Relaxed structures from a DFT study of the reaction Si-H + HCl → Si-Cl + H2 of one molecule with one Si-H bond in hydrogenated amorphous silicon carbide (SiC:H) with 42% H (modelled as Si40C44H60)

They can include metastable forms, forms that only their symmetry keeps from distorting, and reference structures, such as a clean host or a free molecule. Many lattices were held, and may come from another functional. Learned potentials proposed many of the starting structures, and made any amorphous part.

A cell of the film after the reaction, with the volatile product taken out (44 C, 1 Cl, 59 H and 40 Si atoms), relaxed in r2SCAN+rVV10:
144
Lattice="10.943 0.0954 0.0464 0.0958 11.2304 -0.11 0.0471 -0.1086 11.5707" pbc="T T T"
H 4.691 2.099 0.03
Si 9.575 3.146 0.028
H 0.685 7.233 -0.021
C 7.844 3.991 0.068
Si 8.328 5.786 0.058
H 7.081 7.923 0.139
H 7.867 10.889 0.067
H 3 1.088 0.204
C 6.813 6.862 0.244
H 5.534 11.038 0.256
Si 3.977 4.347 0.399
H 9.961 9.663 0.363
C 10.756 10.393 0.55
Si 1.477 9.458 0.695
Si 3.002 6.859 0.847
C 1.305 7.612 0.794
H 2.731 3.843 1.052
H 10.54 5.942 1.065
C 4.403 8.065 1.181
C 7.091 1.804 1.511
C 9.531 5.938 1.488
H 10.508 10.938 1.472
H 6.199 1.194 1.665
Si 6.902 3.716 1.694
C 5.299 4.816 1.691
H 0.818 7.339 1.733
H 0.338 2.964 1.761
C 10.182 3.024 1.805
Si 5.756 6.754 1.75
H 2.937 5.93 2.011
H 9.393 6.911 1.956
H 2.591 11.098 2.109
C 2.312 10.05 2.244
H 7.763 1.483 2.324
H 9.894 2.103 2.326
H 4.82 4.511 2.63
Si 9.522 4.539 2.729
Si 3.768 8.964 2.671
H 10.125 8.55 2.753
Cl 4.265 1.345 2.905
H 7.588 7.682 3.027
H 1.606 10.018 3.083
C 7.755 4.258 3.317
C 6.647 7.228 3.387
H 3.165 7.806 3.427
C 10.327 8.216 3.775
H 9.274 0.199 3.858
H 10.454 4.833 3.857
H 10.093 7.157 3.871
H 0.467 8.223 3.895
C 4.899 9.697 3.93
H 7.791 3.361 3.963
H 4.582 5.575 4.021
H 11.045 11.006 4.047
H 1.921 1.459 4.211
H 7.423 0.426 4.387
H 5.4 2.789 4.415
Si 6.981 5.672 4.37
Si 4.998 0.216 4.528
C 10.055 11.052 4.517
Si 6.139 8.536 4.696
C 5.159 5.387 4.937
Si 9.54 9.335 5.025
H 2.635 3.72 5.086
C 6.694 0.639 5.176
H 9.208 5.827 5.264
H 2.384 9.034 5.317
H 6.786 1.697 5.425
H 2.864 6.642 5.403
Si 4.954 3.645 5.508
C 7.708 9.163 5.518
Si 3.788 9.512 5.482
Si 2.397 1.436 5.617
H 9.75 2.322 5.632
C 8.246 5.98 5.774
C 3.737 0.157 5.918
H 0.945 5.786 5.866
C 3.1 3.2 5.953
Si 10.08 0.949 6.106
H 0.248 4.192 6.109
Si 4.173 6.49 6.101
C 4.935 8.181 6.243
H 1.244 10.884 6.161
Si 7.334 10.77 6.524
C 0.962 0.704 6.58
C 0.774 5.009 6.619
Si 8.349 7.75 6.644
C 10.039 8.693 6.73
H 10.979 8.135 6.776
C 6.227 3.687 6.874
Si 7.894 4.587 7.082
H 6.463 2.678 7.224
Si 2.382 4.345 7.33
H 9.958 3.12 7.438
H 0.103 5.407 7.388
C 8.873 0.314 7.463
H 5.218 1.654 7.496
Si 4.442 0.422 7.61
C 3.776 5.58 7.696
C 5.906 10.425 7.83
C 9.061 3.326 8.029
H 1.36 7.134 7.98
Si 5.67 8.52 7.969
H 2.766 9.458 8.069
Si 9.86 10.012 8.11
Si 5.089 4.327 8.226
C 7.399 7.793 8.268
Si 1.304 0.672 8.397
Si 7.677 6.001 8.832
Si 8.627 1.65 8.871
H 0.476 1.775 8.911
H 9.457 3.932 8.852
C 3.159 0.882 8.963
C 1.642 7.332 9.019
C 0.457 10.432 9.034
C 2.11 3.707 9.089
Si 3.363 6.585 9.246
Si 1.831 9.177 9.227
H 1.181 3.178 9.273
Si 3.693 2.725 9.371
Si 8.122 9.183 9.427
C 6.235 4.96 9.53
C 4.792 7.796 9.516
Si 6.485 10.934 9.525
H 2.057 4.61 9.707
H 0.89 6.855 9.651
C 6.991 1.51 9.808
H 9.958 5.403 9.756
C 9.149 6.097 9.989
H 9.567 7.106 9.968
Si 6.498 3.299 10.43
Si 5.526 6.333 10.53
C 9.503 1.442 10.622
Si 3.393 0.058 10.671
Si 10.877 0.225 10.805
H 8.549 8.678 10.752
C 2.66 9.624 10.809
C 5.219 10.582 10.851
C 4.731 2.881 10.964
H 10.597 3.956 10.955
C 3.744 5.799 10.968
Si 4.406 8.892 11.029
H 1.155 0.935 11.051
Si 7.866 1.004 11.446

A cell of the film with the gas or its products, at a minimum along the reaction's path (44 C, 1 Cl, 61 H and 40 Si atoms), relaxed in r2SCAN+rVV10:
146
Lattice="11.4474 0.0899 0.2457 0.0923 10.924 -0.1013 0.2457 -0.1011 11.2469" pbc="T T T"
C 1.895 2.43 0.094
H 5.864 0.655 0.225
Si 3.043 0.956 0.352
H 2.843 9.452 0.352
C 2.17 10.32 0.394
C 3.387 5.296 0.472
Cl 5.64 9.078 0.472
H 6.405 0.684 0.733
C 8.639 8.036 0.89
Si 10.492 8.613 0.925
C 10.575 1.984 0.982
H 7.381 2.68 0.975
C 9.489 4.979 0.964
Si 5.142 5.668 1.07
H 10.493 5.376 1.163
H 2.832 5.307 1.423
H 11.288 7.429 1.352
Si 9.543 0.485 1.483
Si 0.72 2.438 1.628
H 5.098 1.545 1.719
H 4.729 6.923 1.688
H 5.456 3.396 1.848
C 4.057 1.295 1.885
H 9.038 4.769 1.948
Si 1.218 10.308 1.985
C 10.807 10.048 2.103
H 7.204 9.953 2.176
H 0.669 3.783 2.263
C 5.644 4.362 2.325
H 2.097 8.034 2.302
H 7.269 1.065 2.417
H 3.603 2.148 2.386
H 6.727 4.409 2.488
H 5.656 7.941 2.534
H 4.045 0.439 2.568
Si 7.817 8.695 2.621
C 8.295 1.104 2.796
H 6.693 6.571 2.755
H 3.236 9.256 2.843
C 1.2 1.096 2.851
H 8.551 2.165 2.898
C 2.178 8.96 2.888
C 6.457 7.558 3.159
H 2.155 1.306 3.329
H 10.828 7.86 3.505
H 8.681 6.114 3.589
H 0.477 1.114 3.667
H 3.392 4.968 3.666
Si 10.531 9.272 3.819
H 1.955 8.722 3.925
H 4.483 1.896 4.03
H 7.909 3.476 4.023
Si 4.744 4.398 3.958
H 10.655 4.322 4.104
H 0.848 6.805 4.062
C 8.736 9.341 4.168
H 5.302 9.824 4.349
Si 8.333 0.384 4.542
H 10.578 1.508 4.589
C 8.789 6.206 4.677
C 4.591 2.691 4.763
Si 5.631 7.289 4.814
H 4.236 7.819 4.801
C 0.449 6.478 5.022
C 7.732 3.466 5.103
Si 10.479 5.387 5.144
C 5.6 5.492 5.218
H 0.981 9.923 5.161
C 9.853 1.332 5.383
H 2.015 2.04 5.435
Si 8.47 7.906 5.418
Si 7.431 5.226 5.546
H 1.23 5.916 5.537
C 11.401 9.638 5.506
Si 6.201 2.469 5.648
C 6.796 0.68 5.703
H 2.688 5.033 5.681
Si 5.936 9.941 5.699
Si 3.215 2.638 6.083
Si 9.226 2.974 6.111
C 6.706 8.161 6.067
H 8.218 9.905 6.245
Si 11.381 7.97 6.425
C 3.07 4.44 6.514
Si 10.427 10.901 6.5
C 10.277 4.51 6.796
Si 4.826 4.938 6.862
C 9.601 7.691 6.941
H 4.284 8.904 7.112
C 4.832 9.851 7.149
C 8.763 10.352 7.062
H 0.871 2.711 7.274
C 5.776 3.335 7.319
H 4.1 10.643 7.252
Si 7.56 0.866 7.424
H 2.456 4.627 7.395
C 7.634 5.629 7.421
H 1.686 6.829 7.491
C 8.48 2.482 7.667
C 0.977 7.635 7.716
C 3.423 1.812 7.808
Si 9.386 5.997 7.754
Si 6.587 7.214 7.774
H 2.93 0.846 7.923
H 4.03 7.023 7.924
H 1.589 8.522 7.929
Si 7.32 3.917 8.134
Si 11.474 3.866 8.108
C 4.915 6.391 8.075
H 0.416 0.562 8.23
Si 8.884 8.923 8.157
H 0.86 4.911 8.304
C 10.824 0.34 8.361
H 2.774 2.494 8.381
Si 5.119 2.145 8.614
Si 5.84 9.919 8.749
C 6.458 0.743 8.935
Si 9.699 1.782 8.861
H 2.116 10.086 8.931
C 7.248 8.57 9.034
H 4.849 6.025 9.109
H 2.701 4.201 9.414
C 9.917 6.271 9.608
Si 11.583 7.342 9.611
Si 10.192 10.025 9.617
C 10.85 2.987 9.708
H 4.749 9.642 9.689
H 10.409 5.313 9.85
H 1.09 6.407 10.144
Si 7.962 1.106 10.196
Si 1.315 10.229 10.18
C 5.049 3.06 10.265
H 6.522 6.354 10.296
H 4.143 0.649 10.412
Si 6.782 3.929 10.355
Si 0.553 1.676 10.461
C 11.435 8.99 10.5
Si 3.308 3.706 10.675
Si 7.853 8.989 10.911
H 5.23 2.281 11.015
C 8.902 10.604 10.985
C 6.875 5.676 11.089
C 7.968 2.719 11.185
H 3.278 6.086 11.181
Si 9.812 3.223 11.339
Si 8.763 6.215 11.303

A cell of the film after the reaction, with the volatile product taken out (44 C, 1 Cl, 59 H and 40 Si atoms), relaxed in r2SCAN+rVV10:
144
Lattice="11.4474 0.0899 0.2457 0.0923 10.924 -0.1013 0.2457 -0.1011 11.2469" pbc="T T T"
C 1.897 2.426 0.113
Si 3.054 0.936 0.263
H 2.832 9.437 0.35
C 2.172 10.314 0.396
C 3.374 5.307 0.476
Cl 5.687 9.408 0.522
C 8.619 8.04 0.913
C 10.575 1.996 1.025
H 7.328 2.678 1.013
C 9.455 4.98 0.988
Si 5.135 5.72 1.03
Si 10.481 8.619 0.954
H 10.462 5.369 1.193
H 5.353 1.167 1.262
H 2.842 5.306 1.44
H 11.266 7.427 1.379
Si 9.547 0.491 1.515
H 4.765 7.044 1.526
C 4.322 1.179 1.624
Si 0.739 2.445 1.651
H 5.478 3.472 1.821
H 8.996 4.779 1.97
Si 1.237 10.319 2.001
H 4.137 2.137 2.11
C 10.818 10.057 2.134
H 7.252 9.968 2.232
H 0.689 3.79 2.284
C 5.636 4.437 2.317
H 2.104 8.038 2.332
H 4.249 0.389 2.379
H 7.268 1.03 2.398
H 6.718 4.495 2.491
H 5.629 7.986 2.542
Si 7.82 8.691 2.653
C 1.301 1.112 2.847
C 8.28 1.093 2.811
H 6.649 6.597 2.751
H 8.517 2.158 2.916
C 2.191 8.97 2.907
H 3.249 9.263 2.861
H 2.338 1.315 3.134
C 6.424 7.581 3.164
H 10.848 7.864 3.529
H 8.676 6.12 3.607
H 3.381 4.998 3.674
H 0.735 1.173 3.779
Si 10.541 9.273 3.849
H 1.966 8.744 3.947
H 4.453 1.913 3.983
H 7.905 3.483 4.027
Si 4.734 4.424 3.951
H 10.651 4.322 4.123
H 0.849 6.802 4.101
C 8.745 9.328 4.198
H 5.288 9.818 4.365
Si 8.326 0.374 4.555
H 10.594 1.467 4.598
C 4.578 2.7 4.728
C 8.782 6.204 4.697
Si 5.618 7.295 4.829
H 4.22 7.817 4.835
C 7.724 3.462 5.106
C 0.439 6.474 5.055
Si 10.471 5.384 5.166
C 5.594 5.496 5.224
H 0.979 9.919 5.21
C 9.856 1.321 5.39
H 1.991 2.069 5.41
Si 8.467 7.902 5.444
C 11.397 9.634 5.543
Si 6.185 2.464 5.635
Si 7.422 5.222 5.558
H 1.211 5.908 5.577
C 6.783 0.676 5.715
H 2.684 5.059 5.679
Si 5.923 9.938 5.714
Si 3.199 2.652 6.054
Si 9.217 2.962 6.116
C 6.698 8.159 6.082
H 8.2 9.898 6.268
C 3.059 4.45 6.504
Si 11.37 7.966 6.459
Si 10.409 10.897 6.526
C 10.262 4.502 6.816
Si 4.815 4.937 6.863
C 9.589 7.687 6.972
H 4.268 8.898 7.118
C 8.743 10.347 7.085
C 4.817 9.844 7.163
H 0.846 2.695 7.305
C 5.759 3.326 7.31
H 4.083 10.634 7.269
Si 7.535 0.857 7.444
H 2.44 4.622 7.384
C 7.62 5.622 7.436
H 1.671 6.816 7.522
C 8.463 2.47 7.671
C 0.967 7.625 7.748
C 3.402 1.819 7.775
Si 9.372 5.99 7.776
Si 6.575 7.21 7.791
H 2.903 0.855 7.881
H 4.017 7.018 7.931
H 1.584 8.509 7.96
Si 7.302 3.903 8.134
Si 11.45 3.854 8.133
C 4.902 6.386 8.083
Si 8.866 8.92 8.186
H 0.385 0.575 8.262
H 0.845 4.894 8.329
C 10.797 0.344 8.39
H 2.752 2.499 8.352
Si 5.089 2.141 8.606
Si 5.809 9.903 8.774
Si 9.664 1.781 8.884
H 2.079 10.087 8.938
C 6.422 0.732 8.959
H 4.831 6.016 9.115
C 7.227 8.57 9.066
H 2.679 4.205 9.427
C 9.905 6.267 9.629
Si 11.569 7.336 9.639
Si 10.18 10.026 9.642
C 10.817 2.979 9.74
H 4.706 9.568 9.684
H 10.394 5.308 9.876
H 3.969 0.654 10.206
Si 7.924 1.101 10.226
H 1.071 6.401 10.179
Si 1.296 10.223 10.198
C 5.025 3.059 10.256
H 6.538 6.346 10.255
Si 6.764 3.917 10.357
Si 0.536 1.676 10.493
C 11.418 8.986 10.525
Si 3.294 3.709 10.685
Si 7.853 9.027 10.943
H 5.215 2.263 10.985
C 8.911 10.619 11.011
C 6.871 5.675 11.061
C 7.928 2.705 11.227
H 3.23 6.086 11.192
Si 8.748 6.219 11.31
Si 9.785 3.215 11.379
